Relaxed surfaces of Rb2W3SeO12 (P63)

Miller indices refer to the conventional cell with roughly a = 7.3 Å, c = 12.2 Å. A slab's termination, or an adsorbate's site, needn't be the most stable one. Unless it was free, the lattice is the bulk crystal's, which may come from another functional.

A (0001) slab (24 O, 4 Rb, 2 Se and 6 W atoms), relaxed in r2SCAN with the first 9 atoms held:
36
Lattice="7.2485 0 0 -3.6242 6.2774 0 0 0 27.4728" pbc="T T F"
Rb 3.624 2.092 12.643
O -0.023 1.552 12.664
O -2.268 5.521 12.664
O 2.291 5.481 12.664
Se 0 0 13.395
Rb 0 4.185 14.078
O 5.033 1.215 15.022
O 2.16 1.311 15.022
O 3.68 3.752 15.022
Rb 3.624 2.092 8.71
O -0.048 2.495 8.868
O 1.488 4.989 8.868
O -1.44 5.071 8.868
O 1.357 0.815 10.441
O 5.864 0.767 10.441
O 3.652 4.695 10.441
W -0.105 2.127 10.54
W 1.834 5.123 10.54
W -1.729 5.305 10.54
O -1.348 3.436 11.092
O 1.322 3.392 11.092
O 0.025 5.726 11.092
O -0.03 1.568 16.589
O -2.251 5.52 16.589
O 2.281 5.467 16.589
W 5.33 0.95 16.701
W 1.782 1.186 16.701
W 3.761 4.141 16.701
O 3.589 0.541 17.231
O 4.985 2.838 17.231
O 2.298 2.898 17.231
Rb 0 4.185 18.478
O 1.334 0.803 18.811
O 5.886 0.754 18.811
O 3.652 4.72 18.811
Se 0 0 19.505

A (10-10) slab (48 O, 8 Rb, 4 Se and 12 W atoms), relaxed in r2SCAN with the first 30 atoms held:
72
Lattice="7.2485 0 0 0 12.2558 0 0 0 28.4547" pbc="T T F"
Rb 0 6.096 12.135
W 3.474 8.718 12.098
Rb 0 10.789 12.135
O 3.589 2.464 12.66
O 3.601 10.81 12.675
O 5.784 0.912 12.916
O 1.409 0.912 13.013
W 5.393 2.59 13.032
W 1.705 2.59 13.293
O 4.957 4.682 13.431
O 4.964 8.591 13.413
O 2.268 4.682 13.471
O 2.249 8.591 13.474
O 7.214 3.144 13.674
Se 3.624 5.413 14.227
Se 3.624 11.541 14.227
O 0.035 9.272 14.781
O 2.285 2.464 15.042
O 4.999 2.464 14.98
O 2.291 10.81 15.024
O 4.98 10.81 14.983
W 5.544 8.718 15.162
O 5.839 7.04 15.442
W 1.855 8.718 15.423
O 1.465 7.04 15.538
O 3.648 4.682 15.78
O 3.66 8.591 15.795
Rb 0 4.661 16.32
Rb 0 12.224 16.32
W 3.775 2.59 16.357
O 1.339 10.318 7.306
O 5.204 8.069 8.249
O 2.192 7.916 8.347
O 5.954 11.325 8.443
Se 0.109 0.111 8.455
W 1.874 9.552 8.771
O 3.688 10.236 8.798
O 1.581 2.406 8.908
Rb 3.83 5.68 9.001
W 5.447 9.518 9.134
O 7.052 4.477 9.28
O 6.503 1.339 9.453
O 0.037 9.302 9.462
O 1.126 11.732 9.612
W 0.286 2.958 9.956
Rb 3.655 0.606 10.341
O 2.331 9.371 10.834
O 5.033 9.281 10.879
O 5.948 3.067 11.341
O 1.336 3.255 11.44
O 3.592 7.065 11.561
O 3.656 0.937 16.894
O 5.912 9.383 17.015
O 1.301 9.195 17.114
O 2.215 3.153 17.576
O 4.918 3.243 17.621
Rb 3.593 6.734 18.114
W 6.963 9.086 18.499
O 6.123 5.604 18.843
O 7.212 3.174 18.993
O 0.745 7.467 19.001
O 0.197 10.605 19.175
W 1.801 3.39 19.321
O 5.667 8.534 19.547
Rb 3.418 11.807 19.454
W 5.374 3.424 19.684
O 3.56 4.108 19.657
O 1.295 5.197 20.012
Se 7.139 6.239 20
O 5.056 1.788 20.108
O 2.045 1.941 20.205
O 5.91 4.19 21.148

A (10-12) slab (72 O, 12 Rb, 6 Se and 18 W atoms), relaxed in r2SCAN with the first 50 atoms held:
108
Lattice="7.2485 0 0 0 17.545 0 0 0 30.4381" pbc="T T F"
O 7.193 15.286 12.335
W 0.151 8.846 12.402
O 4.98 2.518 12.94
Se 3.624 3.57 12.935
Se 0 12.342 12.935
O 2.291 2.489 12.968
O 5.784 5.645 13.184
O 1.409 5.576 13.251
O 1.315 17.461 13.332
O 5.898 17.504 13.29
O 0.023 10.721 13.496
O 1.35 8.292 13.718
O 5.933 8.335 13.676
W 7.098 16.175 13.812
Rb 3.624 10.32 13.858
O 3.589 6.912 14.114
W 5.393 6.734 14.465
W 1.705 6.547 14.647
O 1.34 15.145 14.64
O 5.874 15.101 14.683
Rb 0 2.549 14.885
O 2.215 12.61 14.948
O 5.089 12.541 15.015
Rb 3.624 0.05 15.32
O 7.214 6.662 15.31
O 4.999 5.251 15.735
O 7.225 17.223 15.712
O 2.285 5.207 15.778
O 3.68 2.899 15.864
W 1.92 13.982 15.952
W 5.479 13.796 16.135
O 3.659 14.642 16.083
O 4.957 7.91 16.24
O 2.268 7.881 16.269
Rb 0 9.825 16.347
O 0.035 13.441 16.304
O 3.569 10.795 16.72
W 3.775 4.354 16.787
Se 3.624 7.85 17.32
O 1.356 15.571 17.325
Se 0 16.623 17.32
O 5.916 15.542 17.353
O 5.033 1.084 17.636
O 2.16 1.153 17.569
O 2.274 13.012 17.675
O 4.94 12.969 17.716
O 3.648 6.229 17.881
O 2.309 3.843 18.061
O 4.974 3.8 18.103
W 3.474 11.683 18.197
O 4.041 3.49 8.234
O 2.006 10.305 8.757
O 4.947 9.945 8.924
O 1.93 13.015 9.116
O 1.874 4.55 9.417
Rb 2.209 7.574 9.447
Rb 7.134 14.86 9.519
W 3.144 3.376 9.692
O 6.968 11.57 9.724
W 1.721 11.518 9.951
O 2.206 1.852 10.135
O 4.846 2.077 10.319
W 5.35 10.871 10.306
O 5.695 17.018 10.494
O 3.62 11.537 10.655
O 1.499 16.823 10.669
Rb 6.867 4.378 11.011
O 3.765 4.274 11.29
O 1.24 9.803 11.31
O 0.071 7.403 11.448
W 5.456 0.87 11.477
O 5.699 9.593 11.494
O 0.013 1.468 11.61
W 1.802 0.635 11.666
O 1.312 12.431 11.821
O 5.843 12.347 11.948
O 3.614 0.351 11.963
Rb 3.593 14.26 12.405
Rb 0.129 5.891 18.182
O 7.22 2.316 18.589
O 5.232 10.635 18.837
W 1.804 2.232 18.874
W 5.311 2.071 19.044
Rb 3.64 16.04 19.074
O 2.432 10.591 19.163
O 6.051 8.068 19.388
Rb 7.213 13.199 19.611
O 3.592 2.242 19.676
O 1.801 7.926 19.713
O 3.773 12.771 20.093
O 7.215 16.041 20.085
O 1.608 0.727 20.202
W 5.622 9.549 20.2
O 5.712 0.717 20.291
O 1.315 3.585 20.541
O 5.874 3.557 20.548
Rb 3.535 5.554 20.619
O 0.154 9.88 20.788
O 4.024 8.966 20.861
W 1.975 9.195 20.906
W 0.119 17.531 21.013
Se 7.222 3.465 21.61
O 5.283 11.185 21.554
Se 3.857 12.118 21.679
O 2.557 11.028 21.779
O 7.244 1.866 22.09
O 1.831 8.321 22.366
O 0.355 16.882 22.577

A (10-13) slab (72 O, 12 Rb, 6 Se and 18 W atoms), relaxed in r2SCAN with the first 52 atoms held:
108
Lattice="7.2485 0 0 3.6242 22.4689 0 0 0 28.947" pbc="T T F"
W 1.92 3.972 12.293
O 3.569 0.696 12.423
W 5.479 3.753 12.435
Rb 3.624 7.639 12.377
Rb 7.248 10.175 12.439
O 8.599 16.035 12.415
O 5.933 16.085 12.382
Se 7.248 20.16 12.437
O 7.284 3.373 12.532
O 3.659 4.594 12.549
O 3.589 14.604 12.534
O 7.225 7.197 12.69
O 7.272 18.46 12.671
W 5.393 14.361 12.843
Rb 3.624 17.996 12.948
W 8.953 14.142 12.985
O 3.68 10.327 13.467
O 7.214 14.125 13.658
O 4.94 2.634 13.825
O 2.274 2.684 13.792
O 2.285 12.608 13.833
O 4.999 12.659 13.8
O 1.356 5.263 13.949
W 3.474 1.279 14.045
O 5.916 5.229 13.971
Se 7.248 6.295 14.149
O 5.089 19.949 14.516
O 9.464 20.03 14.464
O 2.249 0.056 14.69
O 4.964 0.107 14.657
W 3.775 11.574 14.657
O 2.16 8.282 14.798
O 9.517 15.134 14.836
O 4.957 15.168 14.814
O 5.033 8.201 14.851
Rb 7.248 17.025 15.292
W 9.168 21.18 15.717
Rb 7.248 2.377 15.802
O 2.309 10.824 15.806
O 4.974 10.774 15.839
O 3.569 17.903 15.847
Rb 3.624 4.914 15.863
Se 3.624 14.899 15.861
W 5.479 20.961 15.859
O 7.213 9.342 15.958
O 7.284 20.58 15.956
O 3.659 21.801 15.974
O 3.601 1.936 16.114
O 3.648 13.199 16.095
W 1.769 9.1 16.267
W 5.329 8.881 16.409
Rb 7.248 12.735 16.372
O 9.301 19.134 7.868
O 5.033 18.715 7.972
O 7.227 5.718 8.964
O 9.276 21.627 8.964
Rb 7.192 13.253 9.068
O 7.031 20.08 9.164
W 9.03 19.948 9.34
W 5.407 19.252 9.543
Rb 3.601 0.844 9.557
O 7.376 15.649 9.997
O 3.667 19.784 10.055
O 6.926 8.043 10.314
O 5.787 17.752 10.429
O 8.565 18.043 10.367
W 7.13 6.317 10.566
O 2.171 2.823 11.045
O 5.109 2.714 11.119
O 1.476 5.489 11.24
W 7.475 16.882 11.197
O 5.706 5.386 11.26
O 5.791 13.47 11.409
O 8.576 20.487 11.418
O 8.639 13.403 11.451
O 5.849 20.368 11.465
Rb 3.601 21.981 12.172
O 7.18 5.08 16.813
O 3.6 8.918 17.037
O 1.562 7.321 17.244
O 4.914 19.901 17.238
O 9.518 19.885 17.212
O 5.771 7.311 17.349
O 5.017 0.084 17.419
O 2.282 0.051 17.455
W 3.419 18.434 17.482
Se 3.635 1.064 17.585
O 6.025 14.749 17.799
O 5.16 17.343 17.915
W 7.389 6.411 17.955
O 8.984 14.455 18.127
O 9.616 17.165 18.141
O 5.89 10.018 18.204
O 8.572 9.992 18.206
Rb 3.477 12.016 18.634
W 5.571 15.959 18.967
Rb 3.646 21.757 19.074
Se 7.223 9.694 19.231
O 7.716 5.498 19.375
O 7.225 8.029 19.4
O 3.986 15.201 19.439
W 9.154 15.405 19.586
O 3.71 19.056 19.553
O 7.338 16.036 19.686
O 5.204 17.176 20.693
O 9.096 14.188 20.788
O 9.753 16.984 20.815
Se 3.795 18.076 20.965
